Relaxed surfaces of Sc5Bi4Se (I4/mmm)

Miller indices refer to the conventional cell with roughly a = 4.2 Å, c = 29.6 Å. A slab's termination, or an adsorbate's site, needn't be the most stable one. Unless it was free, the lattice is the bulk crystal's, which may come from another functional.

A (001) slab (4 Bi, 5 Sc and 1 Se atoms), relaxed in RPBE with the first 6 atoms held:
10
Lattice="4.244 0 0 0 4.244 0 0 0 26.9728" pbc="T T F"
Bi 0 0 6.063
Sc 2.122 2.122 6.555
Sc 0 0 9.179
Se 2.122 2.122 9.179
Sc 2.122 2.122 11.916
Bi 0 0 12.157
Bi 2.122 2.122 14.99
Sc 0 0 15.265
Sc 2.122 2.122 17.934
Bi 0 0 18.395

A (001) slab with N added as an adsorbate (8 Bi, 1 N, 10 Sc and 2 Se atoms), relaxed in RPBE with the first 12 atoms held:
21
Lattice="4.244 4.244 0 -4.244 4.244 0 0 0 26.9728" pbc="T T F"
Bi 0 0 6.08
Bi 0 4.244 6.08
Sc -2.122 2.122 6.494
Sc 2.122 2.122 6.494
Sc 0 0 9.241
Sc 0 4.244 9.241
Bi -2.122 2.122 9.429
Bi 2.122 2.122 9.429
Bi 0 0 12.315
Bi 0 4.244 12.315
Sc -2.122 2.122 12.557
Sc 2.122 2.122 12.557
Se -2.11 2.2 15.26
Sc 4.141 4.245 15.322
Se -2.11 6.289 15.26
Sc 0.128 4.244 15.361
Sc -2.113 2.552 17.995
Sc -2.113 5.937 17.995
Bi 0.42 4.244 18.367
Bi 3.77 4.244 18.445
N -2.419 4.244 18.926

A (001) slab with N added as an adsorbate (8 Bi, 1 N, 10 Sc and 2 Se atoms), relaxed in RPBE with the first 12 atoms held:
21
Lattice="4.244 4.244 0 -4.244 4.244 0 0 0 26.9728" pbc="T T F"
Bi 0 0 6.08
Bi 0 4.244 6.08
Sc -2.122 2.122 6.494
Sc 2.122 2.122 6.494
Sc 0 0 9.241
Sc 0 4.244 9.241
Bi -2.122 2.122 9.429
Bi 2.122 2.122 9.429
Bi 0 0 12.315
Bi 0 4.244 12.315
Sc -2.122 2.122 12.557
Sc 2.122 2.122 12.557
Se -2.122 2.188 15.252
Sc 0.131 4.244 15.349
Sc 4.112 4.244 15.349
Se -2.122 6.3 15.252
Sc -2.122 2.519 17.955
Sc -2.122 5.969 17.955
Bi 0.421 4.244 18.468
Bi 3.823 4.244 18.468
N -2.122 4.244 18.877

A (001) slab with N added as an adsorbate (8 Bi, 1 N, 10 Sc and 2 Se atoms), relaxed in RPBE with the first 12 atoms held:
21
Lattice="4.244 4.244 0 -4.244 4.244 0 0 0 26.9728" pbc="T T F"
Bi 0 0 6.063
Bi 0 4.244 6.063
Sc -2.122 2.122 6.555
Sc 2.122 2.122 6.555
Sc 0 0 9.179
Se -2.122 2.122 9.179
Se 2.122 2.122 9.179
Sc 0 4.244 9.179
Sc -2.122 2.122 11.916
Sc 2.122 2.122 11.916
Bi 0 0 12.157
Bi 0 4.244 12.157
Bi -2.122 2.189 14.979
Bi -2.122 6.299 14.979
Sc 0.08 4.244 15.324
Sc 4.163 4.244 15.324
Sc -2.122 2.495 17.987
Sc -2.122 5.993 17.987
Bi 0.422 4.244 18.529
Bi 3.822 4.244 18.529
N -2.122 4.244 18.865

A (001) slab (8 Bi, 10 Sc and 2 Se atoms), relaxed in RPBE with the first 12 atoms held:
20
Lattice="4.244 4.244 0 -4.244 4.244 0 0 0 26.9728" pbc="T T F"
Bi 0 0 6.08
Bi 0 4.244 6.08
Sc -2.122 2.122 6.494
Sc 2.122 2.122 6.494
Sc 0 0 9.241
Sc 0 4.244 9.241
Bi -2.122 2.122 9.429
Bi 2.122 2.122 9.429
Bi 0 0 12.315
Bi 0 4.244 12.315
Sc -2.122 2.122 12.557
Sc 2.122 2.122 12.557
Se -2.122 2.122 15.257
Se 2.122 2.122 15.257
Sc 0.002 4.244 15.335
Sc 4.242 4.244 15.335
Sc -2.123 2.136 17.892
Sc -2.123 6.352 17.892
Bi 0.009 4.244 18.416
Bi 4.234 4.244 18.417
